Relaxed crystal structures

MgPt2Cd (P4/mmm), relaxed in r2SCAN:
{"group": "P4/mmm", "cell": {"a": 4.177, "c": 3.727}, "sites": [["Mg", "1a", 0, 0, 0], ["Cd", "1c", 0.5, 0.5, 0], ["Pt", "2e", 0, 0.5, 0.5]]}

Pt4Cd3Zn (P4/mmm), relaxed in r2SCAN:
{"group": "P4/mmm", "cell": {"a": 4.169, "c": 7.521}, "sites": [["Zn", "1a", 0, 0, 0], ["Cd", "1c", 0.5, 0.5, 0], ["Cd", "1b", 0, 0, 0.5], ["Cd", "1d", 0.5, 0.5, 0.5], ["Pt", "4i", 0, 0.5, 0.2393]]}

Mg3Pt4Cd (P4/mmm), relaxed in r2SCAN:
{"group": "P4/mmm", "cell": {"a": 4.192, "c": 7.225}, "sites": [["Cd", "1a", 0, 0, 0], ["Mg", "1c", 0.5, 0.5, 0], ["Mg", "1b", 0, 0, 0.5], ["Mg", "1d", 0.5, 0.5, 0.5], ["Pt", "4i", 0, 0.5, 0.2583]]}

MgPt4Cd2Zn (P4/mmm), relaxed in r2SCAN:
{"group": "P4/mmm", "cell": {"a": 4.143, "c": 7.383}, "sites": [["Zn", "1a", 0, 0, 0], ["Mg", "1c", 0.5, 0.5, 0], ["Cd", "1b", 0, 0, 0.5], ["Cd", "1d", 0.5, 0.5, 0.5], ["Pt", "4i", 0, 0.5, 0.2306]]}

MgPt4Hg2Zn (P4/mmm), relaxed in r2SCAN:
{"group": "P4/mmm", "cell": {"a": 4.163, "c": 7.455}, "sites": [["Zn", "1a", 0, 0, 0], ["Mg", "1c", 0.5, 0.5, 0], ["Hg", "1b", 0, 0, 0.5], ["Hg", "1d", 0.5, 0.5, 0.5], ["Pt", "4i", 0, 0.5, 0.2251]]}

Mg3Pt4Zn (P4/mmm), relaxed in r2SCAN:
{"group": "P4/mmm", "cell": {"a": 4.153, "c": 6.992}, "sites": [["Zn", "1a", 0, 0, 0], ["Mg", "1c", 0.5, 0.5, 0], ["Mg", "1b", 0, 0, 0.5], ["Mg", "1d", 0.5, 0.5, 0.5], ["Pt", "4i", 0, 0.5, 0.2444]]}

Mg3Pt4Zn (P4/mmm), relaxed in PBEsol:
{"group": "P4/mmm", "cell": {"a": 4.104, "c": 7.1}, "sites": [["Zn", "1a", 0, 0, 0], ["Mg", "1c", 0.5, 0.5, 0], ["Mg", "1b", 0, 0, 0.5], ["Mg", "1d", 0.5, 0.5, 0.5], ["Pt", "4i", 0, 0.5, 0.2439]]}
